Nb8Sn3AuC4 (Imm2)

Nb8Sn3AuC4 was derived from Nb2AuC (P63/mmc; itself a constructed crystal) by replacing 75% of the Au by Sn in an ordered pattern.

How was it computed?
We optimised the atoms and lattice with plane-wave r2SCAN, keeping the symmetry. For comparison we relaxed it with the hybrid HSE06 and PBEsol.

Computing times, on virtual CPUs of a shared AMD EPYC server
Method | k-points | One run
r2SCAN | 9×9×9 | 5.1 min on 2 CPUs
PBEsol | 9×9×9 | 3 min on 2 CPUs
HSE06 | 9×9×9 | 3 min on 16 CPUs
One run is the wall time to compute the 16-atom cell from scratch, at fixed geometry with those k-points, plus any analysis of its bands, orbitals and charges, which differs between methods.

The formation energy's elemental references include diamond-cubic C. HSE06 tends to make a metal's bands too wide and its moments too large, so a GGA is often nearer to measurement. The density of states is a broadened average over interpolated bands, and can be 20% or more from the value at the Fermi level itself.

What does the calculation predict?
Method | Formation energy (eV/atom) | Volume per atom (Å³) | Density of states within 0.4 eV of E_F (states/eV per atom)
r2SCAN | −0.523 | 15.67 | 0.48
HSE06 | −0.563 | 15.45 | 0.39
PBEsol | −0.536 | 15.32 | 0.50

It has no band gap in r2SCAN, and the states at the Fermi level are mainly Nb d. It has none in HSE06 either.

What is known of its stability?
At 0 K, PBEsol finds no imaginary vibration at the zone centre.

Where are the atoms?
The crystal is orthorhombic (Imm2). Its primitive cell in POSCAR format:
Nb8Sn3AuC4
1.0
-1.6115 2.7912 0
-4.8214 -2.7836 0
-1.605 -2.7874 13.9688
C Nb Sn Au
4 8 3 1
Direct
0.0013 0.998 0.0026
0.5004 0.5004 0.0008
0.2487 0.7505 0.4974
0.7496 0.2512 0.4992
0.7918 0.543 0.5836
0.2913 0.0403 0.5827
0.2086 0.4568 0.4171
0.7082 0.9613 0.4163
0.0414 0.624 0.0829
0.5418 0.1276 0.0837
0.9587 0.373 0.9173
0.4582 0.8766 0.9164
0.625 0.6985 0.25
0.3749 0.2916 0.7498
0.8751 0.7915 0.7502
0.125 0.2156 0.25